Relaxed structures: In0.3125Ga0.6875As/In0.625Ga0.375As0.5P0.5 on In0.25Al0.75As(001)

Each layer is strained to the substrate's lattice, and an alloy is one quasirandom cell.

Bulk In0.625Ga0.375As0.5P0.5, strained in its (001) plane (8 As, 6 Ga, 10 In and 8 P atoms), relaxed in r2SCAN+rVV10:
32
Lattice="8.1614 0 0 0 8.1614 0 0 0 11.7258" pbc="T T T"
Ga 4.111 0.021 0.814
In 8.144 0.057 0.763
Ga 8.093 4.009 0.831
In 4.15 4.069 0.863
As 2.124 0.105 2.221
As 1.925 3.971 2.249
As 6.054 0.005 2.309
P 6.244 4.064 2.337
Ga 2.025 2.021 3.719
Ga 6.141 2.067 3.682
In 1.972 6.137 3.685
Ga 6.192 6.083 3.653
P 8.148 1.948 5.036
P 4.093 2.068 4.951
As 4.189 6.091 5.038
P 8.048 6.214 5.124
Ga 8.09 0.023 6.459
In 4.141 0.066 6.511
In 8.14 4.06 6.51
In 4.091 4.01 6.564
As 1.915 0.017 7.917
P 6.246 0.033 7.943
P 2.029 4.066 8.01
P 6.124 4.062 8.036
In 6.185 2.027 9.506
In 2.021 6.099 9.508
In 6.144 6.149 9.462
In 1.973 2.067 9.553
As 4.105 1.951 11.059
P 8.13 2.157 11.094
As 8.145 6.002 11.121
As 4.098 6.219 11.086

A superlattice of the two layers (36 As, 26 Ga, 22 In and 12 P atoms), relaxed in r2SCAN:
96
Lattice="8.1614 0 0 0 8.1614 0 0 0 35.0152" pbc="T T T"
In -0.001 0.014 0.708
In 4.083 0.046 0.712
In 0.013 4.068 0.7
Ga 4.079 4.035 0.767
As 6.049 4.129 2.206
As 2.04 0.009 2.34
As 2.12 4.062 2.276
As 6.124 8.095 2.29
Ga 2.052 2.047 3.733
Ga 2.058 6.105 3.692
Ga 6.107 6.095 3.662
In 6.119 2.055 3.76
As 4.101 6.115 5.092
As 8.144 6.103 5.072
As 0.101 2.045 5.224
As 3.986 2.037 5.232
Ga 0.001 4.117 6.541
Ga 4.08 4.116 6.538
Ga 0.001 8.116 6.543
Ga 4.081 8.118 6.54
As 6.117 4.082 7.945
As 2.044 4.183 7.891
As 2.053 8.054 7.91
As 6.107 8.159 7.966
In 2.059 2.051 9.382
Ga 6.101 2.055 9.38
Ga 2.056 6.105 9.362
Ga 6.105 6.107 9.366
As 0.015 6.113 10.701
As 8.063 2.042 10.827
As 4.064 6.049 10.784
As 4.175 2.123 10.914
Ga 4.081 4.132 12.326
In 0.01 4.123 12.377
In 0.016 8.113 12.357
In 4.07 8.12 12.385
As 6.005 4.217 13.819
As 2.164 4.09 13.886
As 6.139 8.027 13.935
As 2.027 0 14.019
In 6.091 2.072 15.281
Ga 2.076 2.084 15.352
Ga 2.063 6.087 15.366
Ga 6.096 6.089 15.386
As 0.066 2.182 16.747
As 8.16 5.981 16.747
As 4.019 1.974 16.834
As 4.078 6.187 16.805
In 8.157 0.013 18.175
Ga 4.084 0.002 18.264
Ga 8.124 4.062 18.297
In 4.122 4.082 18.361
As 6.058 0.004 19.731
As 2.108 0.086 19.686
As 1.917 3.994 19.757
P 6.25 4.073 19.784
Ga 6.147 2.065 21.126
Ga 6.191 6.091 21.105
Ga 2.017 2.013 21.182
In 1.974 6.149 21.192
P 4.096 2.064 22.407
P 8.141 1.947 22.501
As 4.202 6.093 22.517
P 8.034 6.216 22.598
Ga 8.081 0.025 23.928
In 4.141 0.07 23.986
In 4.093 4.004 24.037
In 8.134 4.059 23.983
As 1.907 0.017 25.384
P 6.246 0.036 25.416
P 2.025 4.065 25.49
P 6.125 4.062 25.521
In 6.153 6.157 26.942
In 6.192 2.02 26.984
In 1.964 2.059 27.033
In 2.012 6.105 26.988
As 4.107 1.933 28.519
P 8.125 2.139 28.59
As 8.143 6.019 28.625
As 4.099 6.24 28.553
Ga 4.112 0.028 30.035
In 8.14 0.062 30.036
Ga 8.083 4.005 30.038
In 4.158 4.069 30.01
As 1.952 3.963 31.398
As 2.151 0.125 31.474
P 6.213 4.062 31.525
As 6.023 0.011 31.577
Ga 2.073 2.08 32.941
Ga 6.109 2.107 32.926
Ga 6.151 6.049 32.881
In 2.012 6.098 32.855
P 0.009 2.036 34.185
P 8.074 6.125 34.245
P 4.09 2.169 34.289
As 4.158 5.995 34.325
